Relaxed structures from a DFT study of Sn at the coincidence interface of Cu(111) with Ti-terminated TiN(111)

They can include metastable forms and reference structures, such as a clean host or a free molecule. Learned potentials proposed many of the starting structures, and made any amorphous part.

A periodic cell (Cu83N27SnTi36), relaxed in r2SCAN with the first 30 atoms held:
147
Lattice="7.5849 4.3791 0 -7.5849 4.3791 0 0 0 24.2582" pbc="T T T"
N 0.834 1.48 19.421
N -1.695 2.94 19.379
N 3.362 2.94 19.379
N -4.223 4.399 19.422
N 0.834 4.399 19.422
N 5.89 4.399 19.422
N -1.695 5.859 19.421
N 3.362 5.859 19.421
N 0.834 7.319 19.379
Ti -2.522 1.507 20.564
Ti 2.535 1.507 20.564
Ti -0.041 2.94 20.564
Ti 5.016 2.94 20.564
Ti -2.522 4.372 20.564
Ti 2.535 4.372 20.564
Ti 0.006 5.886 20.564
Ti 2.488 7.319 20.564
Ti 0.006 8.751 20.564
Cu -0.501 0.865 22.843
Cu -4.088 2.943 22.843
Cu -1.695 2.94 22.771
Cu 0.969 2.943 22.843
Cu 3.362 2.94 22.771
Cu -5.552 5.01 22.843
Cu -0.495 5.01 22.843
Cu 4.561 5.01 22.843
Cu -3.029 5.244 22.843
Cu 2.027 5.244 22.843
Cu -1.56 7.322 22.843
Cu 0.834 7.319 22.771
Cu -2.932 2.186 0.64
Cu -0.417 2.24 0.64
Cu 2.124 2.187 0.644
Cu -6.779 4.39 0.644
Cu -4.219 4.401 0.646
Cu -1.721 4.391 0.641
Cu 0.84 4.399 0.646
Cu 3.336 4.39 0.644
Cu 5.894 4.398 0.646
Cu -2.946 6.618 0.644
Cu -0.403 6.565 0.643
Cu 2.111 6.62 0.643
Cu -1.682 1.478 2.693
Cu 0.84 1.478 2.691
Cu -5.483 3.676 2.7
Cu -2.956 3.665 2.693
Cu -0.423 3.673 2.693
Cu 2.104 3.665 2.703
Cu 4.631 3.67 2.703
Cu -4.212 5.86 2.702
Cu -1.686 5.855 2.691
Cu 0.85 5.858 2.699
Cu 3.371 5.858 2.691
Cu -0.429 8.04 2.7
Cu -0.421 0.745 4.746
Cu -4.213 2.941 4.746
Cu -1.683 2.94 4.734
Cu 0.845 2.939 4.747
Cu -2.95 5.127 4.746
Cu -0.414 5.128 4.745
Cu 4.64 5.127 4.746
Cu 3.373 2.94 4.763
Cu -5.48 5.133 4.755
Cu 2.117 5.13 4.756
Cu -1.686 7.309 4.756
Cu 0.845 7.319 4.751
Cu -2.944 2.213 6.785
Cu -0.415 2.205 6.785
Cu 2.108 2.222 6.817
Cu -6.738 4.399 6.807
Cu -4.218 4.409 6.804
Cu -1.673 4.4 6.786
Cu 0.868 4.404 6.803
Cu 3.394 4.4 6.818
Cu 5.905 4.381 6.803
Cu -2.948 6.575 6.818
Cu -0.411 6.585 6.806
Cu 2.118 6.592 6.807
Cu -1.698 1.445 8.808
Cu -2.956 3.708 8.811
Cu -0.368 3.663 8.808
Cu 0.857 1.481 8.862
Cu -5.475 3.649 8.867
Cu 4.654 3.623 8.887
Cu 2.15 3.696 8.889
Cu -4.242 5.874 8.886
Cu -1.673 5.859 8.863
Cu 0.846 5.876 8.865
Cu 3.385 5.857 8.863
Cu -0.391 8.048 8.866
Cu -0.428 0.755 10.923
Cu -4.182 2.962 10.933
Cu -0.391 5.1 10.921
Sn -1.673 2.937 11.002
Cu 1.027 2.935 10.983
Cu -5.534 5.029 10.952
Cu 4.563 4.976 10.972
Cu 2.078 5.246 10.955
Cu -3.013 5.286 10.974
Cu -1.548 7.303 10.962
Cu 3.381 2.939 11.053
Cu 0.856 7.318 11.064
Ti -2.531 1.489 13.3
Ti 2.535 1.505 13.26
Ti -0.018 2.936 13.306
Ti 5.019 2.937 13.261
Ti -2.532 4.384 13.3
Ti 2.535 4.368 13.259
Ti 0.006 5.891 13.274
Ti 2.484 7.313 13.277
Ti 0.012 8.743 13.275
N -0.846 1.467 14.431
N -3.391 2.936 14.433
N 1.678 2.937 14.436
N -5.901 4.406 14.426
N -0.847 4.406 14.43
N 4.205 4.396 14.433
N 1.681 5.846 14.426
N -3.38 5.856 14.433
N -0.863 7.317 14.429
Ti -4.225 4.396 15.649
Ti 0.834 4.401 15.649
Ti 5.894 4.397 15.649
Ti -1.692 5.858 15.649
Ti 3.36 5.858 15.65
Ti 0.834 1.475 15.65
Ti -1.694 2.938 15.666
Ti 3.363 2.938 15.652
Ti 0.834 7.317 15.656
N -0.009 0.018 16.92
N -2.538 1.478 16.92
N 2.521 1.479 16.919
N -5.066 2.938 16.92
N -0.008 2.938 16.921
N 5.047 2.938 16.919
N -2.538 4.399 16.92
N 2.519 4.397 16.919
N -0.008 5.858 16.92
Ti -0.85 1.474 18.19
Ti -3.385 2.939 18.189
Ti 1.671 2.939 18.188
Ti -5.906 4.402 18.188
Ti -0.849 4.403 18.189
Ti 4.207 4.403 18.188
Ti -3.378 5.854 18.189
Ti 1.678 5.854 18.188
Ti -0.857 7.318 18.188

A periodic cell (Cu83N27SnTi36), relaxed in r2SCAN with the first 30 atoms held:
147
Lattice="7.5849 4.3791 0 -7.5849 4.3791 0 0 0 24.2582" pbc="T T T"
N 0.834 1.48 19.421
N -1.695 2.94 19.379
N 3.362 2.94 19.379
N -4.223 4.399 19.422
N 0.834 4.399 19.422
N 5.89 4.399 19.422
N -1.695 5.859 19.421
N 3.362 5.859 19.421
N 0.834 7.319 19.379
Ti -2.522 1.507 20.564
Ti 2.535 1.507 20.564
Ti -0.041 2.94 20.564
Ti 5.016 2.94 20.564
Ti -2.522 4.372 20.564
Ti 2.535 4.372 20.564
Ti 0.006 5.886 20.564
Ti 2.488 7.319 20.564
Ti 0.006 8.751 20.564
Cu -0.501 0.865 22.843
Cu -4.088 2.943 22.843
Cu -1.695 2.94 22.771
Cu 0.969 2.943 22.843
Cu 3.362 2.94 22.771
Cu -5.552 5.01 22.843
Cu -0.495 5.01 22.843
Cu 4.561 5.01 22.843
Cu -3.029 5.244 22.843
Cu 2.027 5.244 22.843
Cu -1.56 7.322 22.843
Cu 0.834 7.319 22.771
Cu -2.909 2.187 0.642
Cu -0.394 2.239 0.641
Cu 2.148 2.186 0.639
Cu -6.756 4.388 0.646
Cu -4.198 4.398 0.649
Cu -1.701 4.39 0.646
Cu 0.86 4.399 0.645
Cu 3.359 4.391 0.645
Cu 5.918 4.399 0.647
Cu -2.923 6.618 0.644
Cu -0.383 6.565 0.643
Cu 2.134 6.618 0.644
Cu -1.638 1.48 2.697
Cu 0.886 1.476 2.688
Cu -5.441 3.67 2.704
Cu -2.916 3.664 2.705
Cu -0.383 3.673 2.694
Cu 2.145 3.664 2.694
Cu 4.677 3.674 2.7
Cu -4.168 5.859 2.699
Cu -1.648 5.856 2.697
Cu 0.888 5.858 2.698
Cu 3.414 5.859 2.695
Cu -0.385 8.04 2.704
Cu -0.352 0.747 4.746
Cu -1.62 2.943 4.745
Cu 0.908 2.937 4.739
Cu 3.438 2.941 4.745
Cu -0.359 5.128 4.75
Cu 2.175 5.126 4.745
Cu -4.153 2.937 4.764
Cu -5.412 5.126 4.751
Cu -2.892 5.128 4.761
Cu 4.707 5.133 4.753
Cu -1.623 7.314 4.759
Cu 0.905 7.311 4.758
Cu -2.854 2.224 6.805
Cu -0.331 2.205 6.789
Cu 2.199 2.214 6.79
Cu -6.646 4.383 6.801
Cu -4.132 4.397 6.833
Cu -1.602 4.403 6.805
Cu 0.933 4.4 6.795
Cu 3.48 4.407 6.795
Cu 6 4.4 6.811
Cu -2.87 6.588 6.814
Cu -0.338 6.586 6.816
Cu 2.194 6.571 6.815
Cu 0.961 1.435 8.815
Cu -0.328 3.655 8.821
Cu 2.272 3.722 8.814
Cu -1.597 1.494 8.86
Cu -5.36 3.607 8.882
Cu 4.771 3.646 8.862
Cu -2.824 3.696 8.895
Cu -4.131 5.864 8.882
Cu -1.586 5.869 8.866
Cu 0.924 5.865 8.884
Cu 3.51 5.875 8.858
Cu -0.295 8.055 8.88
Cu -0.376 0.797 10.926
Cu 4.745 5.04 10.929
Cu -0.402 5.073 10.928
Cu -2.862 5.238 10.95
Cu -3.927 2.94 10.993
Sn 1.123 2.946 10.974
Cu 3.609 2.959 11.039
Cu -5.343 4.908 10.959
Cu 2.258 5.358 10.953
Cu -1.465 7.316 10.988
Cu -1.575 2.934 11.074
Cu 0.912 7.314 11.058
Ti -2.538 1.505 13.262
Ti 2.52 1.512 13.272
Ti 5.025 2.934 13.276
Ti -2.535 4.368 13.265
Ti 2.519 4.362 13.271
Ti -0.002 5.892 13.27
Ti 2.489 7.315 13.255
Ti 0 8.741 13.271
Ti -0.07 2.935 13.357
N -0.864 1.453 14.438
N -3.4 2.937 14.427
N -5.91 4.406 14.422
N -0.863 4.42 14.438
N 4.201 4.402 14.419
N 1.675 5.847 14.422
N -3.384 5.85 14.421
N -0.865 7.316 14.436
N 1.657 2.937 14.456
Ti -4.229 4.398 15.64
Ti 5.884 4.4 15.648
Ti -1.701 5.854 15.649
Ti 3.356 5.856 15.64
Ti 0.833 7.317 15.649
Ti 0.827 1.472 15.659
Ti -1.706 2.938 15.662
Ti 3.354 2.937 15.655
Ti 0.827 4.403 15.658
N -0.014 0.016 16.92
N -2.544 1.477 16.919
N 2.516 1.478 16.919
N -5.069 2.938 16.916
N -0.015 2.938 16.924
N 5.041 2.938 16.92
N -2.544 4.399 16.92
N 2.516 4.398 16.919
N -0.013 5.861 16.92
Ti -0.853 1.474 18.191
Ti -3.388 2.939 18.185
Ti 1.67 2.939 18.189
Ti -5.908 4.402 18.188
Ti -0.852 4.403 18.191
Ti 4.204 4.403 18.188
Ti -3.381 5.854 18.189
Ti 1.677 5.854 18.188
Ti -0.859 7.318 18.187

A periodic cell (Cu83N27SnTi36), relaxed in r2SCAN with the first 30 atoms held:
147
Lattice="7.5849 4.3791 0 -7.5849 4.3791 0 0 0 24.2582" pbc="T T T"
N 0.834 1.48 19.421
N -1.695 2.94 19.379
N 3.362 2.94 19.379
N -4.223 4.399 19.422
N 0.834 4.399 19.422
N 5.89 4.399 19.422
N -1.695 5.859 19.421
N 3.362 5.859 19.421
N 0.834 7.319 19.379
Ti -2.522 1.507 20.564
Ti 2.535 1.507 20.564
Ti -0.041 2.94 20.564
Ti 5.016 2.94 20.564
Ti -2.522 4.372 20.564
Ti 2.535 4.372 20.564
Ti 0.006 5.886 20.564
Ti 2.488 7.319 20.564
Ti 0.006 8.751 20.564
Cu -0.501 0.865 22.843
Cu -4.088 2.943 22.843
Cu -1.695 2.94 22.771
Cu 0.969 2.943 22.843
Cu 3.362 2.94 22.771
Cu -5.552 5.01 22.843
Cu -0.495 5.01 22.843
Cu 4.561 5.01 22.843
Cu -3.029 5.244 22.843
Cu 2.027 5.244 22.843
Cu -1.56 7.322 22.843
Cu 0.834 7.319 22.771
Cu -2.937 2.174 0.641
Cu -0.423 2.226 0.64
Cu 2.118 2.174 0.642
Cu -6.783 4.375 0.644
Cu -4.226 4.388 0.649
Cu -1.728 4.377 0.639
Cu 0.834 4.387 0.644
Cu 3.332 4.379 0.645
Cu 5.889 4.385 0.648
Cu -2.953 6.607 0.647
Cu -0.41 6.551 0.641
Cu 2.107 6.607 0.646
Cu -1.689 1.455 2.693
Cu 0.832 1.451 2.688
Cu -2.966 3.643 2.696
Cu -0.433 3.65 2.688
Cu 2.093 3.642 2.697
Cu -5.491 3.651 2.706
Cu 4.623 3.65 2.707
Cu -4.225 5.84 2.704
Cu -1.698 5.831 2.689
Cu 0.84 5.835 2.696
Cu 3.367 5.837 2.697
Cu -0.437 8.012 2.701
Cu -0.434 0.697 4.74
Cu -1.699 2.905 4.734
Cu 0.831 2.902 4.738
Cu -2.975 5.1 4.747
Cu -0.431 5.095 4.738
Cu 2.11 5.101 4.746
Cu -4.223 2.911 4.761
Cu 3.355 2.912 4.763
Cu -5.497 5.097 4.761
Cu 4.633 5.097 4.76
Cu -1.703 7.272 4.758
Cu 0.833 7.276 4.757
Cu -0.436 2.116 6.757
Cu -2.966 2.171 6.812
Cu 2.092 2.172 6.817
Cu -6.75 4.336 6.813
Cu 5.888 4.335 6.817
Cu -4.241 4.364 6.826
Cu -1.725 4.37 6.762
Cu 0.869 4.375 6.767
Cu 3.379 4.361 6.821
Cu -2.974 6.542 6.823
Cu -0.438 6.546 6.813
Cu 2.104 6.545 6.818
Cu 0.881 1.345 8.893
Cu -1.777 1.364 8.887
Cu -5.484 3.581 8.899
Cu -3.018 3.636 8.893
Sn -0.415 3.568 8.931
Cu 2.191 3.631 8.912
Cu 4.635 3.584 8.899
Cu -4.249 5.813 8.901
Cu 3.349 5.8 8.889
Cu -1.727 5.851 8.899
Cu 0.825 5.874 8.897
Cu -0.417 8.013 8.894
Cu -0.503 0.812 10.969
Cu -4.128 2.85 10.972
Cu -5.535 4.94 10.996
Cu 4.549 4.978 10.988
Cu -3.044 5.174 10.982
Cu 2.009 5.183 10.977
Cu -1.579 7.277 10.977
Cu 1.028 2.833 11.061
Cu -1.742 2.879 11.143
Cu 3.399 2.891 11.072
Cu -0.531 5 11.081
Cu 0.815 7.272 11.075
Ti -2.522 1.503 13.277
Ti 2.533 1.511 13.271
Ti -5.094 2.944 13.271
Ti -0.045 2.95 13.292
Ti 5.021 2.94 13.272
Ti -7.569 4.377 13.267
Ti -2.515 4.377 13.281
Ti 2.541 4.368 13.267
Ti 0.013 5.898 13.298
N -0.846 1.472 14.43
N -3.389 2.941 14.428
N 1.668 2.944 14.435
N -5.9 4.412 14.43
N -0.845 4.416 14.443
N 4.212 4.406 14.431
N -3.374 5.854 14.429
N 1.69 5.852 14.431
N -0.86 7.327 14.433
Ti 0.836 1.481 15.649
Ti -4.221 4.402 15.646
Ti 5.894 4.402 15.647
Ti 3.364 5.861 15.647
Ti -1.694 2.942 15.659
Ti 3.364 2.941 15.653
Ti 0.838 4.403 15.653
Ti -1.694 5.863 15.653
Ti 0.838 7.324 15.656
N -0.008 0.022 16.919
N -2.536 1.481 16.92
N 2.521 1.481 16.919
N -5.064 2.941 16.919
N -0.008 2.941 16.921
N 5.048 2.942 16.92
N -2.537 4.401 16.92
N 2.521 4.4 16.92
N -0.007 5.862 16.921
Ti -0.85 1.476 18.19
Ti -3.385 2.94 18.188
Ti 1.672 2.94 18.189
Ti -5.906 4.404 18.187
Ti -0.849 4.404 18.19
Ti 4.207 4.404 18.187
Ti -3.378 5.855 18.189
Ti 1.679 5.856 18.189
Ti -0.856 7.32 18.189

A periodic cell (Cu83N27SnTi36), relaxed in r2SCAN with the first 30 atoms held:
147
Lattice="7.5849 4.3791 0 -7.5849 4.3791 0 0 0 24.2582" pbc="T T T"
N 0.834 1.48 19.421
N -1.695 2.94 19.379
N 3.362 2.94 19.379
N -4.223 4.399 19.422
N 0.834 4.399 19.422
N 5.89 4.399 19.422
N -1.695 5.859 19.421
N 3.362 5.859 19.421
N 0.834 7.319 19.379
Ti -2.522 1.507 20.564
Ti 2.535 1.507 20.564
Ti -0.041 2.94 20.564
Ti 5.016 2.94 20.564
Ti -2.522 4.372 20.564
Ti 2.535 4.372 20.564
Ti 0.006 5.886 20.564
Ti 2.488 7.319 20.564
Ti 0.006 8.751 20.564
Cu -0.501 0.865 22.843
Cu -4.088 2.943 22.843
Cu -1.695 2.94 22.771
Cu 0.969 2.943 22.843
Cu 3.362 2.94 22.771
Cu -5.552 5.01 22.843
Cu -0.495 5.01 22.843
Cu 4.561 5.01 22.843
Cu -3.029 5.244 22.843
Cu 2.027 5.244 22.843
Cu -1.56 7.322 22.843
Cu 0.834 7.319 22.771
Cu -2.936 2.187 0.645
Cu -0.421 2.24 0.639
Cu 2.124 2.187 0.639
Cu -6.78 4.388 0.639
Cu -4.222 4.399 0.645
Cu -1.725 4.391 0.645
Cu 0.836 4.398 0.645
Cu 3.336 4.391 0.645
Cu 5.893 4.4 0.645
Cu -2.946 6.62 0.644
Cu -0.406 6.563 0.644
Cu 2.108 6.616 0.645
Cu -1.685 1.483 2.695
Cu 0.84 1.478 2.679
Cu -5.485 3.671 2.696
Cu -2.965 3.668 2.702
Cu -0.43 3.673 2.696
Cu 2.101 3.664 2.696
Cu 4.636 3.677 2.702
Cu -4.211 5.862 2.695
Cu -1.689 5.856 2.697
Cu 0.844 5.851 2.701
Cu 3.368 5.856 2.701
Cu -0.428 8.041 2.696
Cu -0.424 0.748 4.735
Cu -1.703 2.948 4.742
Cu 0.839 2.938 4.735
Cu 3.383 2.949 4.742
Cu -5.478 5.128 4.735
Cu 0.841 7.302 4.742
Cu -4.225 2.938 4.762
Cu -2.956 5.134 4.76
Cu -0.426 5.121 4.759
Cu 2.108 5.12 4.761
Cu 4.639 5.135 4.76
Cu -1.681 7.317 4.759
Cu -2.961 2.221 6.819
Cu -0.457 2.227 6.757
Cu 2.142 2.234 6.755
Cu -6.737 4.358 6.756
Cu -4.216 4.398 6.821
Cu -1.693 4.404 6.816
Cu 0.846 4.397 6.821
Cu 3.389 4.403 6.82
Cu 5.901 4.401 6.821
Cu -2.939 6.593 6.816
Cu -0.421 6.579 6.815
Cu 2.104 6.571 6.82
Cu -1.777 1.491 8.912
Sn 0.849 1.477 8.923
Cu -5.435 3.577 8.913
Cu 4.65 3.642 8.894
Cu -2.93 3.691 8.895
Cu -0.452 3.705 8.894
Cu 2.166 3.747 8.912
Cu -4.16 5.87 8.895
Cu -1.681 5.858 8.887
Cu 0.818 5.862 8.895
Cu 3.376 5.857 8.886
Cu -0.435 8.001 8.894
Cu -4.057 2.913 10.982
Cu -0.475 5.047 10.974
Cu 4.544 5.005 10.977
Cu -2.981 5.222 10.976
Cu 2.056 5.274 10.979
Cu -1.584 7.305 10.978
Cu -0.553 0.851 11.064
Cu 3.388 2.914 11.08
Cu -1.671 2.965 11.081
Cu 0.998 3.005 11.066
Cu -5.489 4.956 11.063
Cu 0.815 7.315 11.081
Ti -2.516 1.505 13.264
Ti 2.536 1.515 13.295
Ti -0.047 2.931 13.295
Ti 5.019 2.937 13.273
Ti -2.521 4.368 13.274
Ti 2.534 4.365 13.265
Ti 0.009 5.883 13.273
Ti 2.489 7.319 13.265
Ti 0.017 8.742 13.295
N -0.847 1.463 14.441
N -3.39 2.936 14.426
N 1.664 2.941 14.442
N -5.897 4.407 14.44
N -0.848 4.408 14.432
N 4.211 4.407 14.425
N -3.371 5.849 14.433
N 1.684 5.847 14.426
N -0.862 7.313 14.433
Ti -4.221 4.396 15.649
Ti 0.836 4.399 15.649
Ti 5.89 4.397 15.649
Ti -1.693 5.857 15.649
Ti 3.363 5.857 15.641
Ti 0.835 1.478 15.658
Ti -1.696 2.937 15.657
Ti 3.364 2.941 15.657
Ti 0.837 7.315 15.657
N -0.009 0.017 16.921
N -2.538 1.478 16.919
N 2.521 1.479 16.921
N -5.064 2.937 16.919
N -0.01 2.939 16.922
N 5.048 2.938 16.921
N -2.537 4.398 16.921
N 2.519 4.399 16.919
N -0.008 5.858 16.921
Ti -0.85 1.474 18.19
Ti -3.385 2.938 18.188
Ti 1.672 2.94 18.189
Ti -5.906 4.403 18.19
Ti -0.85 4.403 18.189
Ti 4.207 4.403 18.187
Ti -3.379 5.854 18.189
Ti 1.679 5.854 18.188
Ti -0.857 7.318 18.189

A periodic cell (Cu84N27SnTi36), relaxed in r2SCAN with the first 30 atoms held:
148
Lattice="7.5849 4.3791 0 -7.5849 4.3791 0 0 0 24.2582" pbc="T T T"
N 0.834 1.48 19.421
N -1.695 2.94 19.379
N 3.362 2.94 19.379
N -4.223 4.399 19.422
N 0.834 4.399 19.422
N 5.89 4.399 19.422
N -1.695 5.859 19.421
N 3.362 5.859 19.421
N 0.834 7.319 19.379
Ti -2.522 1.507 20.564
Ti 2.535 1.507 20.564
Ti -0.041 2.94 20.564
Ti 5.016 2.94 20.564
Ti -2.522 4.372 20.564
Ti 2.535 4.372 20.564
Ti 0.006 5.886 20.564
Ti 2.488 7.319 20.564
Ti 0.006 8.751 20.564
Cu -0.501 0.865 22.843
Cu -4.088 2.943 22.843
Cu -1.695 2.94 22.771
Cu 0.969 2.943 22.843
Cu 3.362 2.94 22.771
Cu -5.552 5.01 22.843
Cu -0.495 5.01 22.843
Cu 4.561 5.01 22.843
Cu -3.029 5.244 22.843
Cu 2.027 5.244 22.843
Cu -1.56 7.322 22.843
Cu 0.834 7.319 22.771
Cu -2.931 2.187 0.628
Cu -0.416 2.24 0.628
Cu 2.126 2.185 0.629
Cu -6.78 4.389 0.629
Cu -4.219 4.399 0.637
Cu -1.724 4.39 0.629
Cu 0.837 4.399 0.63
Cu 3.334 4.393 0.629
Cu 5.894 4.4 0.635
Cu -2.948 6.621 0.63
Cu -0.406 6.564 0.628
Cu 2.11 6.622 0.629
Cu -1.681 1.481 2.673
Cu 0.844 1.475 2.664
Cu -5.484 3.674 2.679
Cu -2.957 3.664 2.68
Cu -0.426 3.672 2.668
Cu 2.101 3.667 2.668
Cu 4.628 3.676 2.674
Cu -4.211 5.86 2.679
Cu -1.694 5.855 2.665
Cu 0.843 5.86 2.667
Cu 3.369 5.864 2.665
Cu -0.43 8.041 2.673
Cu -0.415 0.747 4.707
Cu -4.215 2.945 4.729
Cu -1.682 2.941 4.712
Cu 0.849 2.936 4.7
Cu 3.368 2.944 4.713
Cu -5.473 5.127 4.727
Cu -2.955 5.126 4.729
Cu -0.427 5.125 4.701
Cu 2.106 5.137 4.702
Cu 4.635 5.137 4.708
Cu -1.693 7.313 4.709
Cu 0.839 7.316 4.713
Cu -0.398 2.209 6.738
Cu 0.847 4.4 6.73
Cu 3.367 4.417 6.741
Cu 5.904 4.399 6.728
Cu -0.428 6.574 6.741
Cu -2.937 2.227 6.758
Cu 2.114 2.206 6.763
Cu -6.728 4.384 6.76
Cu -4.21 4.4 6.813
Cu -1.687 4.4 6.763
Cu -2.963 6.588 6.761
Cu 2.114 6.595 6.763
Cu -1.643 1.493 8.746
Cu 0.848 1.435 8.796
Cu -0.423 3.67 8.766
Cu 2.114 3.665 8.77
Cu 4.612 3.695 8.751
Cu -1.717 5.884 8.8
Cu 0.853 5.868 8.77
Cu 3.417 5.883 8.796
Cu -0.424 8.013 8.752
Cu -5.458 3.618 8.87
Cu -2.903 3.709 8.867
Cu -4.261 5.876 8.869
Cu -0.385 0.519 10.81
Cu 4.832 5.279 10.804
Cu -1.904 7.417 10.813
Cu -1.147 2.702 10.982
Cu 3.314 3.539 10.99
Sn 0.839 4.402 10.975
Cu 0.362 6.972 10.993
Cu 1.418 2.04 11.098
Cu -1.494 5.093 11.107
Cu 2.609 6.072 11.101
Cu -3.367 3.316 11.182
Cu -5.582 4.208 11.187
Cu -3.701 5.685 11.187
Ti -2.545 1.502 13.247
Ti 5.032 2.914 13.25
Ti -7.565 4.389 13.249
Ti 2.525 1.472 13.34
Ti -5.063 2.94 13.339
Ti -0.01 2.937 13.301
Ti -2.54 4.395 13.34
Ti 2.521 4.391 13.304
Ti -0.005 5.857 13.304
N -0.853 1.466 14.416
N 4.216 4.399 14.417
N -0.859 7.322 14.418
N -3.376 2.929 14.466
N 1.674 2.943 14.457
N -5.915 4.397 14.467
N -0.843 4.394 14.457
N 1.673 5.85 14.457
N -3.374 5.861 14.468
Ti 5.892 4.397 15.63
Ti 0.832 1.474 15.662
Ti -1.692 2.93 15.666
Ti 3.369 2.942 15.667
Ti -4.222 4.397 15.68
Ti 0.835 4.396 15.676
Ti -1.694 5.861 15.663
Ti 3.368 5.855 15.661
Ti 0.828 7.319 15.667
N -0.014 0.018 16.923
N -2.534 1.474 16.923
N 2.518 1.482 16.931
N -5.068 2.934 16.931
N -0.01 2.937 16.931
N 5.051 2.943 16.923
N -2.533 4.397 16.931
N 2.521 4.397 16.931
N -0.009 5.859 16.931
Ti -0.85 1.474 18.19
Ti -3.385 2.938 18.194
Ti 1.671 2.938 18.196
Ti -5.907 4.403 18.195
Ti -0.849 4.402 18.196
Ti 4.208 4.403 18.19
Ti -3.378 5.855 18.195
Ti 1.679 5.854 18.196
Ti -0.858 7.319 18.191

A periodic cell (Cu84N27SnTi36), relaxed in r2SCAN with the first 30 atoms held:
148
Lattice="7.5849 4.3791 0 -7.5849 4.3791 0 0 0 24.2582" pbc="T T T"
N 0.834 1.48 19.421
N -1.695 2.94 19.379
N 3.362 2.94 19.379
N -4.223 4.399 19.422
N 0.834 4.399 19.422
N 5.89 4.399 19.422
N -1.695 5.859 19.421
N 3.362 5.859 19.421
N 0.834 7.319 19.379
Ti -2.522 1.507 20.564
Ti 2.535 1.507 20.564
Ti -0.041 2.94 20.564
Ti 5.016 2.94 20.564
Ti -2.522 4.372 20.564
Ti 2.535 4.372 20.564
Ti 0.006 5.886 20.564
Ti 2.488 7.319 20.564
Ti 0.006 8.751 20.564
Cu -0.501 0.865 22.843
Cu -4.088 2.943 22.843
Cu -1.695 2.94 22.771
Cu 0.969 2.943 22.843
Cu 3.362 2.94 22.771
Cu -5.552 5.01 22.843
Cu -0.495 5.01 22.843
Cu 4.561 5.01 22.843
Cu -3.029 5.244 22.843
Cu 2.027 5.244 22.843
Cu -1.56 7.322 22.843
Cu 0.834 7.319 22.771
Cu -2.937 2.188 0.631
Cu -0.422 2.244 0.627
Cu 2.123 2.188 0.627
Cu -6.783 4.391 0.627
Cu -4.224 4.402 0.633
Cu -1.728 4.393 0.632
Cu 0.834 4.4 0.633
Cu 3.333 4.394 0.632
Cu 5.892 4.402 0.632
Cu -2.948 6.623 0.631
Cu -0.407 6.565 0.631
Cu 2.108 6.619 0.632
Cu -1.69 1.485 2.671
Cu 0.834 1.481 2.659
Cu -5.49 3.674 2.672
Cu -2.97 3.67 2.676
Cu -0.435 3.677 2.672
Cu 2.097 3.668 2.672
Cu 4.631 3.682 2.675
Cu -4.215 5.865 2.671
Cu -1.694 5.861 2.675
Cu 0.84 5.854 2.675
Cu 3.363 5.86 2.678
Cu -0.432 8.044 2.672
Cu -0.431 0.752 4.702
Cu -4.228 2.944 4.728
Cu -1.709 2.948 4.703
Cu 0.833 2.945 4.702
Cu 3.374 2.956 4.703
Cu -5.483 5.133 4.701
Cu -2.964 5.138 4.724
Cu -0.431 5.126 4.723
Cu 2.1 5.128 4.727
Cu 4.632 5.138 4.727
Cu -1.686 7.325 4.724
Cu 0.838 7.309 4.703
Cu -0.461 2.234 6.713
Cu 2.133 2.238 6.713
Cu -6.746 4.369 6.713
Cu -2.966 2.214 6.778
Cu -4.234 4.404 6.78
Cu -1.698 4.397 6.757
Cu 0.846 4.395 6.78
Cu 3.368 4.417 6.777
Cu 5.899 4.419 6.78
Cu -2.96 6.606 6.757
Cu -0.416 6.595 6.757
Cu 2.109 6.588 6.778
Cu 0.84 1.488 8.572
Cu -1.691 5.865 8.727
Cu -2.952 3.659 8.811
Cu -0.38 3.691 8.821
Cu 4.613 3.682 8.809
Cu -4.229 5.82 8.822
Cu 0.85 5.879 8.809
Cu -0.462 8.089 8.822
Cu -1.712 1.535 8.862
Cu -5.513 3.635 8.861
Cu 2.154 3.673 8.862
Cu 3.367 5.866 8.867
Cu -2.738 4.999 10.812
Cu -0.419 5.388 10.805
Cu -1.918 7.202 10.806
Sn 0.839 1.476 11.012
Cu -3.337 2.522 11.028
Cu 3.827 4.575 11.029
Cu 2.023 6.098 11.027
Cu 3.279 2.372 11.088
Cu -1.156 3.154 11.082
Cu 1.308 3.891 11.147
Cu -4.894 4.238 11.15
Cu 6.095 5.067 11.148
Cu 0.387 7.674 11.084
Ti 5.035 2.958 13.249
Ti -2.548 4.37 13.248
Ti 0.021 5.856 13.249
Ti -0.006 0.018 13.334
Ti -2.548 1.485 13.308
Ti 2.52 1.475 13.335
Ti -0.007 2.932 13.333
Ti 2.536 4.4 13.309
Ti 2.519 7.299 13.308
N -0.855 4.408 14.421
N -3.365 5.853 14.423
N -0.859 7.304 14.423
N -0.853 1.479 14.464
N -3.38 2.942 14.452
N 1.682 2.936 14.463
N -5.909 4.391 14.464
N 4.212 4.393 14.452
N 1.673 5.851 14.451
Ti -1.692 5.856 15.637
Ti 0.835 1.477 15.689
Ti -1.695 2.943 15.666
Ti 3.37 2.936 15.666
Ti -4.217 4.394 15.661
Ti 0.835 4.401 15.66
Ti 5.888 4.394 15.661
Ti 3.363 5.856 15.668
Ti 0.831 7.311 15.666
N -0.01 0.015 16.932
N -2.535 1.479 16.928
N 2.524 1.479 16.932
N -5.066 2.938 16.929
N -0.011 2.94 16.932
N 5.051 2.934 16.924
N -2.535 4.401 16.924
N 2.52 4.396 16.928
N -0.013 5.856 16.924
Ti -0.85 1.474 18.197
Ti -3.385 2.939 18.193
Ti 1.672 2.94 18.196
Ti -5.905 4.402 18.197
Ti -0.85 4.403 18.191
Ti 4.207 4.402 18.193
Ti -3.377 5.853 18.191
Ti 1.678 5.854 18.193
Ti -0.858 7.317 18.191
